Relaxed structures from a DFT study of gaseous AlH(NMe2)2; name: bis(dimethylamido)hydridoaluminium

They can include metastable forms and fragments. An ion may have rearranged or come apart. Learned potentials proposed many of the starting structures.

The cation of AlH(NMe2)2 (1 Al, 4 C, 13 H and 2 N atoms, charge +1, doublet), relaxed in ωB97X-D3(BJ):
20
pbc="F F F"
Al -1.146 -0.242 -0.1
H -2.702 -0.223 -0.036
C -1.031 1.832 1.964
N -0.384 1.295 0.791
C 0.768 2.021 0.315
H -0.292 1.952 2.776
H -1.426 2.839 1.733
H -1.857 1.187 2.292
H 1.111 1.631 -0.651
H 0.527 3.096 0.232
H 1.583 1.931 1.058
C 1.473 -1.347 -0.63
N 0.026 -1.319 -0.797
C -0.463 -2.421 -1.632
H 1.813 -0.561 0.06
H 1.798 -2.314 -0.211
H 1.987 -1.209 -1.597
H -0.189 -3.397 -1.197
H -1.561 -2.387 -1.726
H -0.035 -2.362 -2.647

The anion of AlH(NMe2)2 (1 Al, 4 C, 13 H and 2 N atoms, charge -1, doublet), relaxed in ωB97X-D3(BJ):
20
pbc="F F F"
Al -0.815 -0.657 0.848
H -2.454 -0.701 0.75
C -1.206 2.15 1.422
N -0.353 1.138 0.865
C 1.012 1.572 0.762
H -0.894 2.475 2.444
H -1.229 3.073 0.797
H -2.241 1.776 1.498
H 1.64 0.763 0.353
H 1.124 2.456 0.091
H 1.452 1.869 1.745
C 0.571 -2.766 -0.645
N 0.119 -1.407 -0.568
C 0.258 -0.716 -1.821
H 0.462 -3.264 0.333
H 0.007 -3.372 -1.395
H 1.647 -2.841 -0.936
H -0.323 -1.194 -2.647
H -0.094 0.324 -1.726
H 1.318 -0.679 -2.172
